Relaxed structures: amorphous Zn46Sn23In17W14 oxide

A learned potential made each cell by melting and quenching, and DFT then relaxed it at 0 K.

A cell of the glass, with its volume free (In6O59Sn9W5Zn17), relaxed in r2SCAN+rVV10:
96
Lattice="10.6892 0 0 0 10.6892 0 0 0 10.6892" pbc="T T T"
Zn 5.89 0.899 0.062
In 8.312 5.526 0.116
O 10.288 1.914 0.239
Sn 0.522 6.85 0.415
O 4.526 2.076 0.473
O 7.517 0.983 1.016
O 4.656 7.262 0.956
Zn 8.173 2.718 1.138
O 2.232 3.336 1.061
O 10.241 5.032 1.097
O 6.916 4.225 1.252
O 2.249 6.242 1.259
Zn 10.456 10.082 1.372
O 6.649 9.052 1.615
Sn 0.427 3.026 1.74
O 0.118 8.215 1.787
O 0.907 0.904 2.344
Zn 4.342 2.633 2.254
O 8.031 6.207 2.341
O 3.306 10.165 2.452
O 4.683 4.51 2.627
Zn 2.758 5.025 2.631
O 9.356 2.888 2.688
In 4.861 8.502 2.676
Sn 7.364 10.644 2.687
W 6.454 5.185 2.814
O 9.22 10.066 2.856
Zn 9.808 5.366 3.061
O 5.58 1.415 3.156
O 1.008 4.244 3.248
Zn 9.443 8.186 3.274
W 2.283 0.494 3.488
O 2.914 2.16 3.635
O 5.732 6.687 3.622
O 6.053 9.778 4.005
O 7.061 4.215 4.157
O 10.685 6.945 4.288
O 3.548 8.159 4.296
O 7.667 1.178 4.447
Zn 1.781 7.428 4.495
O 2.68 5.632 4.58
In 9.182 2.586 4.809
O 1.378 10.314 4.827
O 9.615 4.71 4.93
O 8.426 7.958 4.949
W 5.723 1.086 4.986
O 3.904 0.303 5.124
Zn 4.433 6.299 5.123
Sn 1.14 4.409 5.268
O 0.503 2.444 5.541
Zn 6.966 8.918 5.52
O 5.437 2.631 5.762
Sn 9.474 6.604 5.998
Zn 6.838 4.421 6.108
Sn 3.755 9.13 6.064
O 5.41 7.974 6.283
Zn 0.536 9.546 6.443
O 6.368 10.684 6.364
O 2.042 8.16 6.494
O 8.139 2.999 6.683
O 2.453 3.857 6.726
O 5.194 5.37 6.659
O 0.43 5.645 6.822
In 2.122 1.779 6.956
O 7.814 5.987 6.981
O 10.124 8.182 7.308
Zn 4.301 3.926 7.669
O 3.854 10.147 7.714
O 0.981 0.202 7.785
Sn 6.138 6.801 7.865
Zn 1.194 7.321 8.055
O 3.776 2.066 8.245
Zn 5.821 10.294 8.2
Zn 1.103 4.447 8.252
O 9.422 1.525 8.388
O 6.256 3.719 8.394
W 7.685 2.691 8.456
O 7.087 8.669 8.521
O 4.415 7.364 8.834
O 6.874 1.162 8.949
O 1.148 2.677 8.898
Zn 9.02 8.571 8.914
W 0.1 0.967 9.404
O 1.357 5.903 9.416
O 3.679 4.521 9.533
In 3.072 9.795 9.592
O 8.51 3.566 9.836
O 6.707 6.293 9.768
Sn 3.006 2.623 10.034
O 1.963 8.142 9.952
O 10.114 10.046 10.011
O 9.491 7.107 10.081
O 5.063 9.986 10.101
O 1.94 0.72 10.237
Sn 3.383 6.378 10.263
In 6.143 8.209 10.494

A cell of the glass, with its volume free (In6O61Sn8W6Zn18), relaxed in r2SCAN+rVV10:
99
Lattice="10.9411 0 0 0 10.9411 0 0 0 10.9411" pbc="T T T"
O 8.375 6.658 0.077
O 7.516 3.672 0.21
O 0.518 0.151 0.311
O 2.243 2.481 0.289
O 9.161 1.296 0.394
Sn 1.603 6.665 0.384
W 6.816 7.426 0.393
O 2.303 8.552 0.467
O 5.775 1.086 0.716
O 6.997 8.96 1.222
In 5.853 4.255 1.322
O 10.265 3.998 1.355
Zn 1.797 10.144 1.422
O 5.888 6.361 1.467
O 9.413 9.723 1.481
Zn 1.307 3.447 1.609
O 2.224 5.222 1.608
O 0.2 7.108 1.772
O 3.166 0.37 1.943
Zn 9.659 2.196 2.095
O 4.455 2.912 2.108
W 4.766 1.022 2.24
Zn 10.365 5.531 2.512
Zn 10.369 8.529 2.696
Zn 7.591 10.165 2.769
O 5.633 10.485 2.921
O 0.499 2.311 3.049
O 8.463 6.114 2.998
O 8.355 1.048 3.217
O 1.362 9.438 3.192
O 6.568 4.056 3.366
Zn 2.344 5.517 3.522
O 9.154 3.623 4.003
O 4.904 1.524 4.105
Zn 4.488 3.461 4.107
O 4.067 5.365 4.12
W 7.831 5.035 4.248
O 0.532 5.214 4.2
O 10.1 8.278 4.529
O 7.248 9.447 4.638
Sn 0.346 3.235 4.795
O 2.476 3.166 4.925
W 1.939 9.334 4.886
Sn 8.312 1.923 4.982
O 3.633 9.806 5.008
In 5.567 10.69 5.163
O 6.591 5.921 5.35
O 1.914 7.592 5.452
O 9.068 5.841 5.632
Zn 10.88 6.617 5.622
Zn 4.671 5.791 5.838
Sn 8.641 8.699 5.839
O 0.968 10.455 5.834
O 10.056 1.946 5.894
O 7.657 3.667 6.029
O 6.807 1.209 6.103
O 4.762 3.396 6.229
O 0.947 3.412 6.749
O 3.272 1.346 6.848
W 2.889 3.091 6.757
O 9.004 10.437 6.77
O 10.108 8.015 7.117
Sn 7.786 5.751 7.175
O 7.43 7.737 7.205
O 3.26 4.997 7.302
O 4.418 7.202 7.266
Sn 6.325 2.86 7.388
O 0.704 6.05 7.415
O 5.636 10.28 7.465
Sn 2.404 6.997 7.554
In 10.912 9.849 7.653
Zn 9.875 2.168 7.848
Zn 7.534 0.018 7.874
Zn 5.765 8.441 7.889
O 1.91 8.899 7.966
O 6.27 4.818 8.086
Zn 4.239 0.429 8.301
O 7.955 2.054 8.374
Zn 0.792 4.497 8.563
O 9.072 5.414 8.602
O 2.393 2.996 8.663
O 10.695 0.575 8.834
Zn 10.243 7.033 8.803
O 5.347 1.992 8.977
In 4.649 5.735 9.072
O 10.675 3.099 9.425
O 2.782 0.264 9.528
O 2.812 6.651 9.563
O 5.869 7.537 9.743
Zn 2.434 9.34 9.73
Sn 1.216 1.591 9.826
O 10.312 9.002 9.794
O 8.082 10.567 9.811
O 0.226 5.858 10.119
Zn 3.852 2.792 10.192
In 7.287 1.739 10.38
In 9.349 4.562 10.522
O 4.657 4.442 10.604
W 9.701 10.445 10.783

A cell of the glass, with its volume free (In8O63Sn9W5Zn18), relaxed in r2SCAN+rVV10:
103
Lattice="10.8723 0 0 0 10.8723 0 0 0 10.8723" pbc="T T T"
O 6.706 7.201 0.012
O 7.732 1.695 0.127
O 4.876 2.782 0.125
O 10.397 0.223 0.227
O 7.274 4.407 0.297
O 7.016 10.017 0.27
W 3.679 4.048 0.391
Zn 0.027 5.007 0.602
O 10.18 3.229 0.804
O 1.975 5.31 0.768
In 5.819 0.995 0.886
Zn 0.577 1.818 0.913
O 4.646 5.452 0.973
Zn 2.788 10.059 0.968
O 4.172 8.364 1.15
O 9.359 8.274 1.434
Sn 8.334 3.119 1.541
O 1.356 8.646 1.454
Zn 10.662 9.86 1.63
Zn 7.502 8.839 1.734
O 1.804 0.613 1.881
O 3.284 3.488 2.213
O 6.635 2.287 2.408
Zn 8.931 6.536 2.4
Sn 4.821 6.958 2.439
O 0.12 5.901 2.55
O 8.375 4.734 2.746
O 6.831 7.367 2.822
O 4.666 0.554 2.867
Sn 1.821 4.87 2.931
O 2.831 6.68 2.981
Sn 2.691 1.695 3.257
In 0.76 7.799 3.256
O 9.262 2.102 3.355
O 1.077 2.97 3.387
O 7.708 10.131 3.407
O 10.593 9.848 3.628
Zn 6.977 4.66 3.972
O 5.223 5.592 3.977
Sn 5.88 1.651 4.142
O 4.693 8.28 4.13
O 9.538 7.608 4.182
Zn 4.103 10.003 4.162
W 8.928 9.484 4.546
O 4.012 2.428 4.636
O 2.663 0.208 4.779
W 10.209 2.621 4.795
O 2.436 5.068 4.867
O 10.556 4.442 4.974
O 1.614 8.346 5.028
O 6.61 3.147 5.128
In 6.367 7.273 5.144
Zn 4.244 4.276 5.156
In 3.22 7.109 5.274
O 0.531 1.444 5.435
Zn 0.944 10.212 5.446
Zn 9.388 6.127 5.475
O 5.987 0.165 5.587
O 7.568 5.616 5.679
O 9.32 10.663 5.756
O 7.851 8.565 5.895
Zn 2.824 1.554 6.249
O 9.092 2.677 6.202
In 1.125 4.879 6.523
O 4.884 7.27 6.607
O 4.856 4.468 6.925
O 10.608 6.433 6.897
O 2.348 3.248 6.958
In 6.894 4.058 7.078
O 2.439 6.404 7.249
O 0.785 9.612 7.3
W 5.951 0.406 7.431
O 4.245 1.097 7.52
Zn 1.024 7.763 7.673
Zn 8.312 8.695 7.818
O 6.679 1.973 7.858
Sn 4.264 6.006 8.092
Zn 9.481 2.849 8.207
O 7.447 10.436 8.297
O 5.074 9.831 8.377
O 0.248 4.038 8.473
O 8.371 4.393 8.533
O 1.815 1.076 8.564
Zn 10.008 5.763 8.649
O 9.806 1.092 8.749
O 8.339 7.028 8.757
Sn 1.924 3.038 8.872
O 6.047 5.47 8.927
Sn 0.419 10.547 9.021
Zn 3.399 10.797 9.061
O 9.585 9.363 9.311
O 3.342 4.516 9.423
O 0.594 7.079 9.546
O 3.935 7.365 9.523
O 2.003 9.629 9.934
Sn 8.531 0.149 10.033
W 7.472 5.794 10.023
In 5.326 8.821 10.262
Zn 9.88 7.81 10.485
O 2.093 2.787 10.835
O 9.331 5.879 10.769
In 2.255 7.421 10.793
O 4.339 10.782 10.82

A cell of the glass, with its volume free (In6O63Sn9W6Zn18), relaxed in r2SCAN+rVV10:
102
Lattice="10.8644 0 0 0 10.8644 0 0 0 10.8644" pbc="T T T"
In 6.896 1.79 0.188
O 4.543 5.375 0.162
O 5.832 8.155 0.232
W 0.627 1.054 0.349
O 2.179 1.918 0.337
O 8.884 8.738 0.289
O 4.82 2.273 0.606
O 1.676 4.72 0.565
O 10.459 2.667 0.841
O 9.429 5.433 0.758
O 2.94 7.558 1.059
O 7.005 3.501 1.384
In 10.078 7.269 1.402
Zn 4.815 7.047 1.503
Zn 7.203 8.789 1.487
Sn 5.099 4.019 1.582
O 0.748 8.605 1.708
Zn 4.316 10.381 1.749
O 6.301 10.794 1.698
O 10.594 0.388 1.786
Zn 8.021 5.013 2.126
O 2.572 0.133 2.283
Zn 1.761 4.369 2.508
O 5.899 5.704 2.48
O 8.279 7.26 2.464
O 8.235 1.444 2.761
Zn 9.952 2.417 2.813
Zn 1.975 7.238 2.816
O 4.722 8.625 2.769
O 0.576 5.938 2.896
O 3.674 3.592 3.01
Zn 2.857 1.774 3.135
In 0.832 10.224 3.235
W 6.955 0.497 3.449
O 0.992 2.81 3.428
O 7.497 9.524 3.466
O 5.491 1.534 3.597
O 9.046 4.008 3.55
O 3.485 6.647 4.076
O 2.19 8.812 4.068
O 10.461 8.6 4.266
Zn 10.346 5.379 4.368
Zn 6.228 5.941 4.371
Sn 8.537 8.032 4.35
O 10.413 0.704 4.496
W 4.236 8.291 4.503
Zn 4.875 3.005 4.696
O 4.54 10.071 4.832
O 8.357 6.16 4.894
O 2.373 1.025 5.013
O 6.174 4.252 5.15
O 7.508 0.625 5.319
O 5.804 7.637 5.284
Sn 0.832 2.235 5.407
In 8.213 4.031 5.524
Sn 1.113 8.215 5.679
O 10.49 3.912 5.856
O 0.502 6.388 6.025
O 8.391 8.955 6.13
Sn 9.49 10.714 6.134
O 2.225 3.552 6.327
O 3.081 8.324 6.318
In 3.647 0.149 6.431
O 4.895 1.936 6.427
O 0.46 9.807 6.591
O 10.698 1.407 6.996
Zn 6.623 8.489 6.988
O 7.788 2.741 7.153
Sn 0.954 4.829 7.226
Sn 6.602 1.087 7.286
Zn 3.985 3.442 7.359
O 8.338 5.238 7.393
O 5.518 10.184 7.379
Zn 3.466 7.164 7.808
O 8.443 0.261 7.896
Zn 0.929 0.009 8.223
O 5.653 4.299 8.158
O 2.813 0.421 8.301
Zn 9.495 2.213 8.35
O 2.408 5.682 8.302
O 5.293 7.49 8.263
W 7.378 4.4 8.627
O 10.73 4.081 8.755
O 7.353 8.918 8.896
O 10.318 9.508 8.914
O 3.219 3.138 9.06
O 5.834 1.323 9.183
O 2.889 8.402 9.347
In 5.142 9.334 9.383
O 10.803 1.247 9.564
W 8.737 9.78 9.647
O 8.207 3.065 9.656
Sn 3.814 1.457 9.865
O 7.387 5.627 9.918
Zn 5.757 6.558 9.906
Zn 2.995 4.792 9.996
O 0.556 7.212 10.318
O 8.352 0.412 10.572
Sn 10.748 4.363 10.708
O 1.295 10.21 10.651
O 4.111 10.512 10.683
W 1.785 8.395 10.774

A cell of the glass, with its volume free (In6O59Sn9W5Zn17), relaxed in r2SCAN+rVV10:
96
Lattice="10.6235 0 0 0 10.6235 0 0 0 10.6235" pbc="T T T"
O 1.713 2.966 0.068
O 1.154 7.627 0.229
O 0.967 10.42 0.326
O 8.031 2.887 0.505
Sn 3.263 4.18 0.52
W 10.535 8.96 0.453
In 4.118 9.576 0.628
O 8.841 7.763 0.863
O 8.755 0.061 0.985
O 9.766 4.898 1.042
O 5.816 8.528 1.336
In 1.646 1.409 1.487
Zn 7.591 9.185 1.495
Zn 6.627 3.771 1.576
O 6.66 5.819 1.557
O 4.687 3.415 1.787
O 3.577 0.522 1.85
O 10.327 2.222 2.048
O 3.607 5.765 2.008
Zn 1.948 7.031 2.123
Zn 9.543 6.687 2.3
O 2.263 3.674 2.449
O 3.359 8.332 2.398
O 0.024 8.801 2.356
Sn 5.183 7.03 2.501
Zn 5.114 1.413 2.59
Sn 8.651 1.259 2.711
O 6.878 2.112 2.751
Sn 0.181 4.012 2.861
O 0.616 5.949 2.894
O 1.5 0.587 3.381
O 7.933 9.914 3.358
W 3.822 4.262 3.546
O 8.887 4.099 3.555
O 5.399 5.202 3.761
Zn 7.453 5.419 3.813
In 3.054 9.911 3.842
O 8.572 7.132 3.929
O 5.02 10.533 4.15
In 9.747 8.952 4.242
O 4.267 2.686 4.261
O 5.799 7.742 4.282
O 9.482 1.208 4.638
O 0.743 3.187 4.664
O 2.891 5.136 4.776
Sn 6.64 9.519 4.946
Sn 0.949 1.228 5.2
O 0.326 7.391 5.312
O 0.722 9.782 5.322
Zn 9.275 3.663 5.418
O 3.124 8.401 5.476
O 6.843 0.773 5.704
Zn 9.071 6.443 5.734
O 2.826 0.711 5.824
In 4.835 1.366 5.844
O 7.329 5.399 5.784
Zn 1.449 4.602 5.925
Zn 5.823 6.699 6.047
O 8.64 9.487 6.017
O 10.283 5.026 6.3
W 1.554 8.243 6.333
Sn 8.656 0.984 6.588
O 8.284 2.917 6.847
O 6.339 8.527 6.752
O 0.129 1.51 7.064
O 4.999 2.852 7.261
O 2.175 3.715 7.446
In 6.733 4.167 7.44
O 1.748 6.78 7.525
O 5.241 5.664 7.562
O 9.127 7.082 7.58
Zn 2.819 10.573 7.747
O 4.854 0.207 7.771
O 1.394 9.345 7.762
Zn 10.599 5.953 7.987
Sn 8.235 8.739 8.008
Zn 3.728 4.643 8.06
O 8.167 0.095 8.31
Zn 5.29 8.877 8.385
Sn 1.124 2.576 8.692
O 2.842 1.44 8.903
W 5.024 1.722 9.027
O 6.753 2.189 8.975
O 0.063 4.462 9.137
O 7.917 5.014 9.385
Zn 2.473 7.285 9.351
O 6.866 8.224 9.377
O 3.679 8.768 9.422
O 9.782 8.995 9.454
O 9.883 2.272 9.612
O 4.497 3.336 9.77
O 3.065 5.548 9.78
Zn 8.309 1.077 9.973
W 9.197 4.014 10.21
O 5.274 0.561 10.395
Zn 7.311 6.765 10.535

A cell of the glass, with its volume free (In6O59Sn9W5Zn17), relaxed in r2SCAN+rVV10:
96
Lattice="10.7501 0 0 0 10.7501 0 0 0 10.7501" pbc="T T T"
O 3.535 8.066 0.186
In 5.84 0.504 0.273
O 0.994 5.715 0.36
O 1.51 2.894 0.488
W 9.965 8.957 0.52
O 9.422 2.592 0.732
O 8.866 5.351 0.721
O 6.426 6.343 0.701
O 9.888 10.707 0.669
O 3.841 4.842 0.84
O 1.851 10.732 0.801
O 4.18 1.655 0.913
O 8.457 8.296 1.195
Sn 0.366 1.491 1.426
O 7.229 0.622 1.767
O 6.572 3.438 1.826
Sn 2.073 4.915 1.825
O 0.363 8.447 1.824
Zn 4.666 3.296 1.861
O 4.927 9.935 1.868
Zn 4.024 8.072 2.084
Sn 3.251 0.291 2.247
Sn 8.116 2.284 2.408
Zn 6.408 5.277 2.424
Zn 9.603 5.497 2.504
Zn 7.163 7.74 2.621
O 0.422 4.379 2.886
O 5.262 6.94 2.949
O 9.862 1.345 2.984
O 1.784 1.461 2.996
O 2.639 9.195 3.022
O 2.376 6.46 3.213
O 3.328 3.87 3.284
O 7.984 6.109 3.411
In 6.177 10.694 3.505
O 4.366 1.164 3.784
O 8.771 3.645 3.772
W 1.084 8.366 3.764
O 10.597 6.973 3.899
O 7.227 9.062 4.009
Zn 10.417 2.637 4.287
O 0.139 9.765 4.272
O 7.112 1.572 4.39
O 5.87 4.571 4.397
In 4.143 5.849 4.383
Sn 2.796 2.287 4.621
In 0.798 5.306 4.801
Sn 7.793 4.82 5.079
Zn 5.72 2.732 5.17
O 1.202 3.285 5.316
O 1.845 8.103 5.388
Zn 7.77 8.25 5.567
Zn 0.485 0.228 5.776
O 2.344 0.706 5.802
O 10.025 1.678 5.991
O 4.013 3.126 6.032
O 9.789 4.865 5.964
O 4.488 7.165 6.01
Zn 8.152 1.622 6.073
O 2.471 5.503 6.05
O 7.486 6.387 6.263
O 7.141 3.311 6.558
O 9.353 8.246 6.709
Sn 2.752 7.327 7.046
O 5.28 0.572 7.09
Zn 10.726 3.083 7.131
O 6.569 8.846 7.101
Zn 9.22 6.104 7.247
Zn 3.308 0.164 7.322
Zn 5.892 6.954 7.258
O 8.149 0.247 7.475
Sn 3.158 4.182 7.541
O 0.451 10.101 7.576
O 0.782 7.188 7.805
W 6.533 10.412 7.998
W 10.417 8.627 8.113
O 3.131 8.987 8.061
Zn 6.148 3.033 8.271
O 1.506 3.531 8.343
O 3.435 5.995 8.447
O 9.668 3.341 8.734
O 4.349 3.318 8.886
O 6.202 6.463 9.034
O 8.971 6.386 9.061
O 3.104 0.541 9.216
O 6.801 1.415 9.344
O 9.147 8.974 9.44
O 5.947 9.741 9.6
O 7.199 4.057 9.688
Zn 8.449 2.333 9.796
O 0.712 8.708 9.935
In 0.208 4.206 10.036
Sn 2.57 9.523 9.971
Zn 3.062 2.296 10.062
W 7.659 5.707 10.164
In 4.482 6.307 10.26
